Relaxed structures: I41md NbAs(001) on P63mc AlN(11-20)

9 cells of NbAs(001) on 4 of AlN(11-20), with [100] along [0001]; the film is strained by +3.7% and −4.0% in the plane and +0.5% along its normal. The learned potential PET-MAD placed the film on the substrate, for up to three pairs of terminations. DFT then relaxed up to 6 Å on each side of the interface, with the rest of the substrate held and the rest of the film rigid, and the same atoms of each slab alone.

The interface (96 Al, 36 As, 96 N and 36 Nb atoms), relaxed in r2SCAN+rVV10:
264
Lattice="9.9436 0 0 0 10.7442 0 0 0 43.2" pbc="T T F"
N 3.107 0.896 7.205
N 8.079 0.896 7.205
N 0.623 4.478 7.206
N 5.595 4.478 7.206
N 3.107 6.269 7.205
N 8.079 6.269 7.205
N 0.623 9.85 7.206
N 5.595 9.85 7.206
Al 4.869 0.734 7.377
Al 9.841 0.734 7.377
Al 2.385 4.64 7.373
Al 7.357 4.64 7.373
Al 4.869 6.106 7.377
Al 9.841 6.106 7.377
Al 2.385 10.012 7.373
Al 7.357 10.012 7.373
N 0.591 1.79 8.726
Al 2.488 1.804 8.688
N 5.563 1.79 8.726
Al 7.459 1.804 8.688
Al 0.001 3.568 8.688
N 3.077 3.582 8.724
Al 4.973 3.568 8.688
N 8.049 3.582 8.724
N 0.591 7.162 8.726
Al 2.488 7.176 8.688
N 5.563 7.162 8.726
Al 7.459 7.176 8.688
Al 0.001 8.94 8.688
Al 4.973 8.94 8.688
N 3.077 8.954 8.724
N 8.049 8.954 8.724
N 3.063 0.905 10.281
Al 4.963 0.891 10.3
N 8.035 0.905 10.281
Al 9.935 0.891 10.3
N 0.577 4.468 10.281
Al 2.478 4.482 10.299
N 5.549 4.468 10.281
Al 7.45 4.482 10.299
N 3.063 6.277 10.281
Al 4.963 6.263 10.3
N 8.035 6.277 10.281
Al 9.935 6.263 10.3
N 0.577 9.84 10.281
N 5.549 9.84 10.281
Al 2.478 9.854 10.299
Al 7.45 9.854 10.299
N 0.582 1.79 11.834
Al 2.478 1.794 11.836
N 5.554 1.79 11.834
Al 7.449 1.794 11.836
N 3.068 3.582 11.833
Al 4.963 3.579 11.835
N 8.039 3.582 11.833
Al 9.935 3.579 11.835
N 0.582 7.162 11.834
Al 2.478 7.166 11.836
N 5.554 7.162 11.834
Al 7.449 7.166 11.836
N 3.068 8.954 11.833
Al 4.963 8.951 11.835
N 8.039 8.954 11.833
Al 9.935 8.951 11.835
N 3.066 0.895 13.382
Al 4.963 0.895 13.382
N 8.038 0.895 13.382
Al 9.935 0.895 13.382
N 0.58 4.477 13.382
Al 2.478 4.477 13.382
N 5.552 4.477 13.382
Al 7.449 4.477 13.382
N 3.066 6.267 13.382
Al 4.963 6.267 13.382
N 8.038 6.267 13.382
Al 9.935 6.267 13.382
N 0.58 9.849 13.382
Al 2.478 9.849 13.382
N 5.552 9.849 13.382
Al 7.449 9.849 13.382
N 0.58 1.791 14.933
Al 2.478 1.791 14.933
N 5.552 1.791 14.933
Al 7.449 1.791 14.933
N 3.066 3.581 14.933
Al 4.963 3.581 14.933
N 8.038 3.581 14.933
Al 9.935 3.581 14.933
N 0.58 7.163 14.933
Al 2.478 7.163 14.933
N 5.552 7.163 14.933
Al 7.449 7.163 14.933
N 3.066 8.954 14.933
Al 4.963 8.954 14.933
N 8.038 8.954 14.933
Al 9.935 8.954 14.933
N 3.066 0.895 16.484
Al 4.963 0.895 16.484
N 8.038 0.895 16.484
Al 9.935 0.895 16.484
N 0.58 4.477 16.484
Al 2.478 4.477 16.484
N 5.552 4.477 16.484
Al 7.449 4.477 16.484
N 3.066 6.267 16.484
Al 4.963 6.267 16.484
N 8.038 6.267 16.484
Al 9.935 6.267 16.484
N 0.58 9.849 16.484
Al 2.478 9.849 16.484
N 5.552 9.849 16.484
Al 7.449 9.849 16.484
N 0.58 1.791 18.035
Al 2.478 1.791 18.035
N 5.552 1.791 18.035
Al 7.449 1.791 18.035
N 3.066 3.581 18.035
Al 4.963 3.581 18.035
N 8.038 3.581 18.035
Al 9.935 3.581 18.035
N 0.58 7.163 18.035
Al 2.478 7.163 18.035
N 5.552 7.163 18.035
Al 7.449 7.163 18.035
N 3.066 8.954 18.035
Al 4.963 8.954 18.035
N 8.038 8.954 18.035
Al 9.935 8.954 18.035
N 3.07 0.889 19.572
Al 4.969 0.898 19.596
N 8.041 0.896 19.587
Al 9.936 0.891 19.593
N 0.585 4.47 19.573
Al 2.488 4.473 19.595
N 5.554 4.477 19.596
Al 7.448 4.481 19.59
N 3.072 6.261 19.583
Al 4.965 6.27 19.607
N 8.033 6.277 19.584
Al 9.935 6.264 19.568
N 0.574 9.849 19.583
Al 2.473 9.844 19.578
N 5.556 9.85 19.588
Al 7.452 9.85 19.61
Al 2.486 1.788 21.104
Al 7.452 1.786 21.134
N 3.1 3.564 21.144
N 8.033 3.582 21.14
Al 9.935 3.555 21.106
N 0.591 7.175 21.091
Al 2.493 7.154 21.134
Al 7.421 7.189 21.126
N 3.067 8.949 21.119
Al 4.963 8.966 21.139
Al 9.912 8.952 21.124
N 0.584 1.766 21.168
N 5.561 1.781 21.161
Al 4.991 3.581 21.161
N 5.533 7.173 21.179
N 8.017 8.979 21.201
N 3.096 0.85 22.625
N 0.681 4.493 22.557
Al 9.888 6.214 22.567
N 8.01 6.278 22.619
N 8.028 0.894 22.702
Al 2.538 4.475 22.703
N 5.552 4.49 22.732
Al 7.461 4.51 22.717
N 3.11 6.257 22.687
Al 2.445 9.825 22.652
N 5.536 9.847 22.721
N 0.566 9.855 22.67
Al 4.999 0.917 22.752
Al 9.907 0.888 22.756
Al 5.006 6.288 22.801
Al 7.445 9.841 22.848
Al 2.425 1.735 24.056
Al 7.526 1.986 24.125
Al 0.179 3.641 24.096
N 8.309 3.689 24.149
N 0.398 7.014 24.112
Al 0.055 8.829 24.143
N 2.95 8.825 24.14
N 5.618 1.93 24.238
Al 2.273 7.01 24.207
Al 4.818 8.88 24.154
N 0.574 1.828 24.32
N 2.978 3.54 24.345
Al 4.872 3.694 24.327
Al 7.608 7.133 24.264
N 5.699 7.172 24.415
N 8.078 8.966 24.441
Nb 9.253 5.612 26.028
Nb 5.888 5.686 26.189
Nb 2.514 9.152 26.176
Nb 6 1.891 26.317
Nb 9.195 1.947 26.262
Nb 2.732 5.334 26.29
Nb 6.131 9.006 26.359
Nb 2.619 2.075 26.528
Nb 9.227 9.119 26.555
As 4.304 0.085 27.149
As 0.882 3.817 27.178
As 7.571 3.812 27.189
As 1.019 7.249 27.187
As 4.213 7.36 27.202
As 0.963 0.216 27.25
As 7.605 0.188 27.304
As 4.422 3.729 27.282
As 7.678 7.211 27.279
Nb 2.659 0.169 29.232
Nb 2.629 3.726 29.236
Nb 9.248 3.735 29.221
Nb 2.634 7.291 29.234
Nb 5.939 7.298 29.223
Nb 5.93 0.129 29.257
Nb 9.267 0.143 29.283
Nb 5.977 3.745 29.279
Nb 9.294 7.311 29.266
As 0.98 1.95 30.205
As 4.298 1.944 30.206
As 7.602 1.935 30.21
As 0.979 5.503 30.208
As 4.286 5.518 30.207
As 7.617 5.533 30.215
As 1.006 9.107 30.203
As 4.281 9.089 30.199
As 7.6 9.087 30.209
Nb 0.978 0.146 32.129
Nb 4.293 0.146 32.129
Nb 7.607 0.146 32.129
Nb 0.978 3.728 32.129
Nb 4.293 3.728 32.129
Nb 7.607 3.728 32.129
Nb 0.978 7.309 32.129
Nb 4.293 7.309 32.129
Nb 7.607 7.309 32.129
As 2.637 1.935 33.132
As 5.952 1.935 33.132
As 9.266 1.935 33.132
As 2.637 5.516 33.132
As 5.952 5.516 33.132
As 9.266 5.516 33.132
As 2.637 9.098 33.132
As 5.952 9.098 33.132
As 9.266 9.098 33.132
Nb 0.983 1.931 35.162
Nb 4.298 1.931 35.162
Nb 7.612 1.931 35.162
Nb 0.983 5.513 35.162
Nb 4.298 5.513 35.162
Nb 7.612 5.513 35.162
Nb 0.983 9.094 35.162
Nb 4.298 9.094 35.162
Nb 7.612 9.094 35.162
As 2.639 0.139 36.078
As 5.953 0.139 36.078
As 9.268 0.139 36.078
As 2.639 3.72 36.078
As 5.953 3.72 36.078
As 9.268 3.72 36.078
As 2.639 7.302 36.078
As 5.953 7.302 36.078
As 9.268 7.302 36.078

The strained slab of I41md NbAs(001) alone (36 As and 36 Nb atoms), relaxed in r2SCAN+rVV10:
72
Lattice="9.9436 0 0 0 10.7442 0 0 0 23.04" pbc="T T F"
Nb 9.15 2.148 6.6
Nb 2.522 2.153 6.597
Nb 5.844 2.15 6.599
Nb 2.523 5.276 6.593
Nb 5.842 5.279 6.594
Nb 9.152 5.28 6.595
Nb 2.523 9.088 7.001
Nb 5.843 9.087 6.984
Nb 9.15 9.086 6.979
As 0.864 0.289 7.321
As 4.184 0.29 7.315
As 7.497 0.288 7.331
As 0.865 7.134 7.331
As 4.184 7.134 7.327
As 7.497 7.135 7.339
As 4.183 3.714 7.65
As 0.865 3.715 7.652
As 7.497 3.715 7.655
Nb 2.525 0.125 9.421
Nb 5.838 0.126 9.423
Nb 9.154 0.126 9.425
Nb 2.525 7.3 9.43
Nb 5.838 7.3 9.432
Nb 9.154 7.3 9.433
Nb 2.525 3.716 9.593
Nb 5.839 3.715 9.595
Nb 9.154 3.715 9.595
As 4.181 9.087 10.45
As 0.868 1.89 10.476
As 4.181 1.89 10.476
As 7.496 1.89 10.477
As 0.868 5.536 10.479
As 4.181 5.536 10.479
As 7.496 5.536 10.48
As 0.868 9.087 10.45
As 7.496 9.087 10.451
Nb 0.867 0.133 12.398
Nb 4.182 0.133 12.398
Nb 7.496 0.133 12.398
Nb 0.867 3.714 12.398
Nb 4.182 3.714 12.398
Nb 7.496 3.714 12.398
Nb 0.867 7.296 12.398
Nb 4.182 7.296 12.398
Nb 7.496 7.296 12.398
As 2.526 1.922 13.402
As 5.84 1.922 13.402
As 9.155 1.922 13.402
As 2.526 5.503 13.402
As 5.84 5.503 13.402
As 9.155 5.503 13.402
As 2.526 9.084 13.402
As 5.84 9.084 13.402
As 9.155 9.084 13.402
Nb 0.872 1.918 15.432
Nb 4.186 1.918 15.432
Nb 7.501 1.918 15.432
Nb 0.872 5.5 15.432
Nb 4.186 5.5 15.432
Nb 7.501 5.5 15.432
Nb 0.872 9.081 15.432
Nb 4.186 9.081 15.432
Nb 7.501 9.081 15.432
As 2.527 0.126 16.348
As 5.842 0.126 16.348
As 9.156 0.126 16.348
As 2.527 3.707 16.348
As 5.842 3.707 16.348
As 9.156 3.707 16.348
As 2.527 7.288 16.348
As 5.842 7.288 16.348
As 9.156 7.288 16.348
